Relaxed structures from a DFT study of atomic O adsorbed on Rh(111) precovered with 10.2 O per nm²

They can include metastable forms and reference structures, such as a clean host or a free molecule. Learned potentials proposed many of the starting structures, and made any amorphous part.

A slab (O17Rh100), relaxed in rev-vdW-DF2 with the first 50 atoms held:
117
Lattice="13.4753 0 0 -6.7377 11.67 0 0 0 20" pbc="T T F"
Rh 0 1.556 6
Rh 2.695 1.556 6
Rh 5.39 1.556 6
Rh 8.085 1.556 6
Rh 10.78 1.556 6
Rh -1.347 3.89 6
Rh 1.348 3.89 6
Rh 4.043 3.89 6
Rh 6.738 3.89 6
Rh 9.433 3.89 6
Rh -2.695 6.224 6
Rh 0 6.224 6
Rh 2.695 6.224 6
Rh 5.39 6.224 6
Rh 8.085 6.224 6
Rh -4.043 8.558 6
Rh -1.347 8.558 6
Rh 1.348 8.558 6
Rh 4.043 8.558 6
Rh 6.738 8.558 6
Rh -5.39 10.892 6
Rh -2.695 10.892 6
Rh 0 10.892 6
Rh 2.695 10.892 6
Rh 5.39 10.892 6
Rh 1.348 0.778 8.2
Rh 4.043 0.778 8.2
Rh 6.738 0.778 8.2
Rh 9.433 0.778 8.2
Rh 12.128 0.778 8.2
Rh 0 3.112 8.2
Rh 2.695 3.112 8.2
Rh 5.39 3.112 8.2
Rh 8.085 3.112 8.2
Rh 10.78 3.112 8.2
Rh -1.347 5.446 8.2
Rh 1.348 5.446 8.2
Rh 4.043 5.446 8.2
Rh 6.738 5.446 8.2
Rh 9.433 5.446 8.2
Rh -2.695 7.78 8.2
Rh 0 7.78 8.2
Rh 2.695 7.78 8.2
Rh 5.39 7.78 8.2
Rh 8.085 7.78 8.2
Rh -4.043 10.114 8.2
Rh -1.347 10.114 8.2
Rh 1.348 10.114 8.2
Rh 4.043 10.114 8.2
Rh 6.738 10.114 8.2
Rh 1.338 2.339 10.334
Rh 10.777 4.67 10.337
Rh 2.697 0.007 10.398
Rh 5.373 0.01 10.372
Rh 10.795 0.008 10.364
Rh -1.346 2.337 10.375
Rh 4.037 2.328 10.398
Rh 6.746 2.342 10.375
Rh 9.421 2.339 10.371
Rh -0.002 4.665 10.375
Rh 2.7 4.676 10.377
Rh 5.389 4.662 10.357
Rh 8.086 4.668 10.398
Rh -4.042 7.001 10.398
Rh -1.358 7.01 10.371
Rh 1.348 6.985 10.364
Rh 4.06 7.011 10.369
Rh 6.743 6.999 10.393
Rh -5.386 9.339 10.357
Rh -2.698 9.325 10.375
Rh 0.006 9.342 10.364
Rh 2.685 9.342 10.364
Rh 5.391 9.317 10.369
Rh 1.346 11.661 10.364
Rh 6.733 11.661 10.377
Rh 5.355 1.511 12.628
Rh 10.839 1.52 12.609
Rh -0.033 1.568 12.567
Rh 8.098 1.591 12.619
Rh 1.321 3.911 12.566
Rh 0.06 6.19 12.608
Rh 2.654 6.24 12.609
Rh -1.372 8.529 12.619
Rh 4.067 8.543 12.621
Rh 1.343 8.601 12.617
Rh -2.674 10.944 12.628
Rh 0.047 10.864 12.618
Rh 2.655 10.874 12.617
Rh 5.355 10.919 12.609
Rh 2.678 1.565 12.671
Rh -1.272 3.846 12.656
Rh 6.77 3.842 12.663
Rh 9.459 3.843 12.678
Rh -2.641 6.225 12.678
Rh 8.107 6.211 12.715
Rh 5.384 6.261 12.655
Rh 6.702 8.544 12.655
Rh -3.985 8.553 12.663
Rh 4.036 3.901 12.769
Rh -5.403 10.891 12.769
O 6.754 0.763 13.834
O 9.45 0.783 13.828
O 0.004 7.762 13.828
O 2.683 7.802 13.842
O -1.327 10.106 13.834
O 4.017 10.113 13.841
O 1.239 0.879 13.866
O 5.423 3.03 13.877
O 10.866 3.04 13.863
O 2.553 3.155 13.866
O -1.243 5.407 13.863
O 6.718 5.422 13.854
O 9.484 5.416 13.868
O 3.997 5.532 13.866
O 8.096 7.808 13.854
O -3.956 10.126 13.877
O 6.64 10.11 13.866

A slab (O17Rh100), relaxed in rev-vdW-DF2 with the first 50 atoms held:
117
Lattice="13.4753 0 0 -6.7377 11.67 0 0 0 20" pbc="T T F"
Rh 0 1.556 6
Rh 2.695 1.556 6
Rh 5.39 1.556 6
Rh 8.085 1.556 6
Rh 10.78 1.556 6
Rh -1.347 3.89 6
Rh 1.348 3.89 6
Rh 4.043 3.89 6
Rh 6.738 3.89 6
Rh 9.433 3.89 6
Rh -2.695 6.224 6
Rh 0 6.224 6
Rh 2.695 6.224 6
Rh 5.39 6.224 6
Rh 8.085 6.224 6
Rh -4.043 8.558 6
Rh -1.347 8.558 6
Rh 1.348 8.558 6
Rh 4.043 8.558 6
Rh 6.738 8.558 6
Rh -5.39 10.892 6
Rh -2.695 10.892 6
Rh 0 10.892 6
Rh 2.695 10.892 6
Rh 5.39 10.892 6
Rh 1.348 0.778 8.2
Rh 4.043 0.778 8.2
Rh 6.738 0.778 8.2
Rh 9.433 0.778 8.2
Rh 12.128 0.778 8.2
Rh 0 3.112 8.2
Rh 2.695 3.112 8.2
Rh 5.39 3.112 8.2
Rh 8.085 3.112 8.2
Rh 10.78 3.112 8.2
Rh -1.347 5.446 8.2
Rh 1.348 5.446 8.2
Rh 4.043 5.446 8.2
Rh 6.738 5.446 8.2
Rh 9.433 5.446 8.2
Rh -2.695 7.78 8.2
Rh 0 7.78 8.2
Rh 2.695 7.78 8.2
Rh 5.39 7.78 8.2
Rh 8.085 7.78 8.2
Rh -4.043 10.114 8.2
Rh -1.347 10.114 8.2
Rh 1.348 10.114 8.2
Rh 4.043 10.114 8.2
Rh 6.738 10.114 8.2
Rh 12.11 2.331 10.346
Rh -4.031 7.001 10.328
Rh 0.003 0.01 10.367
Rh 2.691 0.001 10.357
Rh 8.077 0.004 10.39
Rh 1.348 2.335 10.393
Rh 4.04 2.336 10.381
Rh 6.743 2.345 10.36
Rh 9.43 2.336 10.398
Rh -2.689 4.66 10.381
Rh 0.004 4.677 10.373
Rh 2.699 4.668 10.39
Rh 5.391 4.67 10.361
Rh 8.082 4.679 10.372
Rh -1.344 7.002 10.356
Rh 1.344 7.016 10.364
Rh 4.048 6.992 10.372
Rh 6.738 7.002 10.402
Rh -2.696 9.333 10.379
Rh -0.003 9.34 10.394
Rh 2.709 9.345 10.374
Rh 5.388 9.336 10.395
Rh 8.077 9.346 10.361
Rh -1.356 11.66 10.356
Rh 4.035 11.652 10.38
Rh 5.37 1.556 12.513
Rh -4.037 8.54 12.524
Rh 2.725 1.517 12.629
Rh -0.002 1.567 12.623
Rh 10.753 1.59 12.631
Rh -1.369 3.864 12.557
Rh 4.086 3.881 12.639
Rh 6.707 3.94 12.634
Rh 9.482 3.893 12.64
Rh -2.608 6.197 12.643
Rh 2.693 6.221 12.615
Rh 5.395 6.164 12.649
Rh -0.029 6.267 12.642
Rh -1.392 8.504 12.63
Rh 1.341 8.56 12.601
Rh -5.365 10.946 12.637
Rh -2.775 10.859 12.629
Rh 5.376 10.878 12.644
Rh 8.151 6.22 12.655
Rh 4.082 8.572 12.653
Rh 2.727 10.861 12.665
Rh 8.037 1.565 12.777
Rh 1.357 3.885 12.78
Rh 6.78 8.55 12.768
Rh -0.08 10.873 12.807
O 12.115 0.787 13.833
O 2.704 7.783 13.826
O 2.7 0.012 13.939
O 9.484 0.764 13.873
O 6.548 0.866 13.892
O 2.799 3.042 13.89
O -0.121 3.127 13.863
O 8.07 3.209 13.866
O 9.533 5.431 13.876
O 1.327 5.521 13.871
O 5.373 7.706 13.882
O 8.239 7.797 13.87
O -1.512 10.019 13.896
O 1.371 10.052 13.874
O 6.773 10.188 13.877
O 5.38 4.649 13.951
O -1.346 7.01 13.95

A slab (O17Rh100), relaxed in rev-vdW-DF2 with the first 50 atoms held:
117
Lattice="13.4753 0 0 -6.7377 11.67 0 0 0 20" pbc="T T F"
Rh 0 1.556 6
Rh 2.695 1.556 6
Rh 5.39 1.556 6
Rh 8.085 1.556 6
Rh 10.78 1.556 6
Rh -1.347 3.89 6
Rh 1.348 3.89 6
Rh 4.043 3.89 6
Rh 6.738 3.89 6
Rh 9.433 3.89 6
Rh -2.695 6.224 6
Rh 0 6.224 6
Rh 2.695 6.224 6
Rh 5.39 6.224 6
Rh 8.085 6.224 6
Rh -4.043 8.558 6
Rh -1.347 8.558 6
Rh 1.348 8.558 6
Rh 4.043 8.558 6
Rh 6.738 8.558 6
Rh -5.39 10.892 6
Rh -2.695 10.892 6
Rh 0 10.892 6
Rh 2.695 10.892 6
Rh 5.39 10.892 6
Rh 1.348 0.778 8.2
Rh 4.043 0.778 8.2
Rh 6.738 0.778 8.2
Rh 9.433 0.778 8.2
Rh 12.128 0.778 8.2
Rh 0 3.112 8.2
Rh 2.695 3.112 8.2
Rh 5.39 3.112 8.2
Rh 8.085 3.112 8.2
Rh 10.78 3.112 8.2
Rh -1.347 5.446 8.2
Rh 1.348 5.446 8.2
Rh 4.043 5.446 8.2
Rh 6.738 5.446 8.2
Rh 9.433 5.446 8.2
Rh -2.695 7.78 8.2
Rh 0 7.78 8.2
Rh 2.695 7.78 8.2
Rh 5.39 7.78 8.2
Rh 8.085 7.78 8.2
Rh -4.043 10.114 8.2
Rh -1.347 10.114 8.2
Rh 1.348 10.114 8.2
Rh 4.043 10.114 8.2
Rh 6.738 10.114 8.2
Rh 1.345 2.334 10.343
Rh 5.382 4.656 10.347
Rh 2.696 0.002 10.392
Rh 5.372 0.001 10.355
Rh 10.793 0.009 10.368
Rh 13.47 0.003 10.394
Rh -1.345 2.329 10.396
Rh 4.038 2.332 10.377
Rh 6.74 2.344 10.359
Rh 9.422 2.339 10.37
Rh -2.684 4.665 10.356
Rh 0.003 4.668 10.4
Rh 2.68 4.676 10.373
Rh 8.1 4.672 10.37
Rh -4.039 7.001 10.392
Rh -1.354 7.011 10.378
Rh 1.345 6.991 10.374
Rh 4.056 7.01 10.369
Rh 6.739 7 10.387
Rh -5.391 9.34 10.355
Rh -2.699 9.319 10.376
Rh 0.007 9.345 10.374
Rh 2.684 9.342 10.37
Rh 5.39 9.323 10.372
Rh 1.342 11.662 10.367
Rh 10.785 1.513 12.619
Rh 5.382 1.592 12.553
Rh 8.034 1.63 12.621
Rh 4.09 3.865 12.607
Rh 6.723 3.864 12.558
Rh 9.413 3.85 12.641
Rh 0.066 6.233 12.631
Rh 2.667 6.211 12.625
Rh 5.383 6.233 12.637
Rh 4.068 8.54 12.626
Rh -1.363 8.559 12.629
Rh 1.355 8.622 12.633
Rh -2.667 10.935 12.616
Rh 2.628 10.879 12.621
Rh 5.361 10.936 12.614
Rh -0.016 1.546 12.672
Rh 2.766 1.547 12.662
Rh 1.388 3.914 12.689
Rh 8.074 6.195 12.713
Rh -2.671 6.268 12.662
Rh -4.007 8.523 12.663
Rh 6.68 8.527 12.659
Rh -5.387 10.851 12.737
Rh 0.026 10.931 12.659
Rh -1.348 3.902 12.755
O 1.383 0.794 13.849
O 9.377 0.782 13.827
O 4.035 5.433 13.836
O 9.461 5.415 13.85
O 0.016 7.81 13.847
O 2.699 7.783 13.846
O 4.011 10.126 13.832
O 6.648 0.898 13.867
O 10.743 3.036 13.865
O 0.039 3.102 13.881
O 2.795 3.104 13.869
O 6.693 5.319 13.853
O -1.297 5.527 13.87
O 8.066 7.792 13.862
O -3.953 10.097 13.855
O -1.33 10.136 13.851
O 6.645 10.105 13.857

A slab (O17Rh100), relaxed in rev-vdW-DF2 with the first 50 atoms held:
117
Lattice="13.4753 0 0 -6.7377 11.67 0 0 0 20" pbc="T T F"
Rh 0 1.556 6
Rh 2.695 1.556 6
Rh 5.39 1.556 6
Rh 8.085 1.556 6
Rh 10.78 1.556 6
Rh -1.347 3.89 6
Rh 1.348 3.89 6
Rh 4.043 3.89 6
Rh 6.738 3.89 6
Rh 9.433 3.89 6
Rh -2.695 6.224 6
Rh 0 6.224 6
Rh 2.695 6.224 6
Rh 5.39 6.224 6
Rh 8.085 6.224 6
Rh -4.043 8.558 6
Rh -1.347 8.558 6
Rh 1.348 8.558 6
Rh 4.043 8.558 6
Rh 6.738 8.558 6
Rh -5.39 10.892 6
Rh -2.695 10.892 6
Rh 0 10.892 6
Rh 2.695 10.892 6
Rh 5.39 10.892 6
Rh 1.348 0.778 8.2
Rh 4.043 0.778 8.2
Rh 6.738 0.778 8.2
Rh 9.433 0.778 8.2
Rh 12.128 0.778 8.2
Rh 0 3.112 8.2
Rh 2.695 3.112 8.2
Rh 5.39 3.112 8.2
Rh 8.085 3.112 8.2
Rh 10.78 3.112 8.2
Rh -1.347 5.446 8.2
Rh 1.348 5.446 8.2
Rh 4.043 5.446 8.2
Rh 6.738 5.446 8.2
Rh 9.433 5.446 8.2
Rh -2.695 7.78 8.2
Rh 0 7.78 8.2
Rh 2.695 7.78 8.2
Rh 5.39 7.78 8.2
Rh 8.085 7.78 8.2
Rh -4.043 10.114 8.2
Rh -1.347 10.114 8.2
Rh 1.348 10.114 8.2
Rh 4.043 10.114 8.2
Rh 6.738 10.114 8.2
Rh 8.092 4.659 10.341
Rh 5.393 9.352 10.338
Rh -0.004 0.004 10.359
Rh 2.692 0.002 10.396
Rh 5.39 0.003 10.4
Rh 10.777 0.008 10.393
Rh 1.345 2.323 10.363
Rh 4.053 2.346 10.363
Rh 6.736 2.33 10.368
Rh 9.421 2.338 10.352
Rh 12.124 2.331 10.393
Rh -2.689 4.674 10.382
Rh 0.002 4.67 10.389
Rh 2.685 4.678 10.368
Rh 5.401 4.664 10.401
Rh -4.042 7.004 10.383
Rh -1.339 7.011 10.363
Rh 1.348 7.005 10.366
Rh 4.032 7.014 10.374
Rh 6.74 6.99 10.35
Rh -5.388 9.337 10.378
Rh -2.7 9.347 10.352
Rh -0.004 9.325 10.365
Rh 2.694 9.337 10.397
Rh 1.339 11.663 10.392
Rh 8.074 6.21 12.53
Rh 6.763 8.52 12.529
Rh -0.01 1.493 12.643
Rh 8.008 1.547 12.64
Rh 2.701 1.57 12.62
Rh 5.41 1.589 12.632
Rh 10.72 1.593 12.641
Rh 1.344 3.881 12.61
Rh 4.066 3.949 12.627
Rh -2.693 6.23 12.595
Rh 5.413 6.226 12.626
Rh 1.355 8.494 12.648
Rh -5.474 10.89 12.62
Rh -0.006 10.859 12.615
Rh 5.409 10.941 12.646
Rh -1.342 3.89 12.742
Rh 6.746 3.908 12.702
Rh 9.388 3.958 12.65
Rh 0.061 6.252 12.651
Rh 2.678 6.259 12.686
Rh -4.143 8.528 12.652
Rh -1.386 8.535 12.657
Rh 4.108 8.562 12.659
Rh -2.753 10.881 12.81
Rh 2.7 10.87 12.757
O 2.714 3.142 13.827
O -2.796 7.733 13.849
O 9.377 0.832 13.871
O 4.048 0.861 13.873
O 6.702 2.34 13.928
O 0.047 3.048 13.861
O 10.696 3.134 13.87
O 8.064 4.826 13.909
O -1.325 5.52 13.853
O 4.072 5.475 13.876
O 5.539 7.79 13.859
O 1.302 10.044 13.871
O -4.22 10.071 13.895
O -1.306 10.088 13.872
O 4.125 10.106 13.887
O 1.351 7 13.972
O 6.741 11.654 13.955

A slab (O17Rh100), relaxed in rev-vdW-DF2 with the first 50 atoms held:
117
Lattice="13.4753 0 0 -6.7377 11.67 0 0 0 20" pbc="T T F"
Rh 0 1.556 6
Rh 2.695 1.556 6
Rh 5.39 1.556 6
Rh 8.085 1.556 6
Rh 10.78 1.556 6
Rh -1.347 3.89 6
Rh 1.348 3.89 6
Rh 4.043 3.89 6
Rh 6.738 3.89 6
Rh 9.433 3.89 6
Rh -2.695 6.224 6
Rh 0 6.224 6
Rh 2.695 6.224 6
Rh 5.39 6.224 6
Rh 8.085 6.224 6
Rh -4.043 8.558 6
Rh -1.347 8.558 6
Rh 1.348 8.558 6
Rh 4.043 8.558 6
Rh 6.738 8.558 6
Rh -5.39 10.892 6
Rh -2.695 10.892 6
Rh 0 10.892 6
Rh 2.695 10.892 6
Rh 5.39 10.892 6
Rh 1.348 0.778 8.2
Rh 4.043 0.778 8.2
Rh 6.738 0.778 8.2
Rh 9.433 0.778 8.2
Rh 12.128 0.778 8.2
Rh 0 3.112 8.2
Rh 2.695 3.112 8.2
Rh 5.39 3.112 8.2
Rh 8.085 3.112 8.2
Rh 10.78 3.112 8.2
Rh -1.347 5.446 8.2
Rh 1.348 5.446 8.2
Rh 4.043 5.446 8.2
Rh 6.738 5.446 8.2
Rh 9.433 5.446 8.2
Rh -2.695 7.78 8.2
Rh 0 7.78 8.2
Rh 2.695 7.78 8.2
Rh 5.39 7.78 8.2
Rh 8.085 7.78 8.2
Rh -4.043 10.114 8.2
Rh -1.347 10.114 8.2
Rh 1.348 10.114 8.2
Rh 4.043 10.114 8.2
Rh 6.738 10.114 8.2
Rh 1.346 2.332 10.342
Rh 5.398 4.661 10.346
Rh 10.776 4.664 10.35
Rh 8.086 9.332 10.317
Rh 2.708 0.005 10.355
Rh 5.41 0.012 10.374
Rh 8.08 0.008 10.414
Rh 10.765 0.009 10.376
Rh 13.463 0.001 10.355
Rh -1.345 2.338 10.386
Rh 4.041 2.342 10.362
Rh 6.743 2.325 10.412
Rh 9.435 2.337 10.398
Rh 0.001 4.665 10.38
Rh 2.695 4.667 10.378
Rh 8.085 4.65 10.388
Rh -1.35 7.005 10.386
Rh 1.349 7 10.377
Rh 4.046 7.007 10.381
Rh 6.737 6.989 10.366
Rh 9.433 6.99 10.367
Rh -2.681 9.339 10.369
Rh 0.008 9.336 10.354
Rh 2.687 9.342 10.371
Rh 5.377 9.341 10.365
Rh -4.088 8.603 12.505
Rh 6.784 8.596 12.503
Rh -5.384 10.814 12.493
Rh 0.081 1.53 12.607
Rh 2.644 1.522 12.623
Rh 5.365 1.52 12.647
Rh 1.352 3.78 12.606
Rh -1.334 3.889 12.615
Rh 4.038 3.864 12.612
Rh -2.733 6.311 12.623
Rh 5.422 6.298 12.617
Rh 8.085 6.333 12.622
Rh -1.432 8.587 12.634
Rh 4.13 8.559 12.608
Rh -2.78 10.88 12.598
Rh 5.494 10.871 12.613
Rh 8.032 1.536 12.664
Rh -0.005 6.204 12.683
Rh 2.698 6.197 12.687
Rh -0.058 10.941 12.672
Rh 10.83 1.544 12.785
Rh 6.718 3.938 12.805
Rh 1.327 8.582 12.771
Rh 2.743 10.879 12.76
Rh 9.44 3.929 12.853
O 1.347 5.319 13.833
O 4.094 5.438 13.815
O -1.399 5.46 13.816
O 2.798 7.788 13.836
O 3.949 0.741 13.86
O 12.309 0.717 13.879
O 9.383 0.794 13.893
O 1.361 2.304 13.942
O 5.306 3.048 13.88
O 8.039 3.046 13.921
O 10.904 3.134 13.919
O 6.75 5.631 13.884
O 9.412 5.656 13.898
O -0.114 7.781 13.851
O -1.47 10.12 13.861
O 4.215 10.053 13.869
O 1.286 10.186 13.891
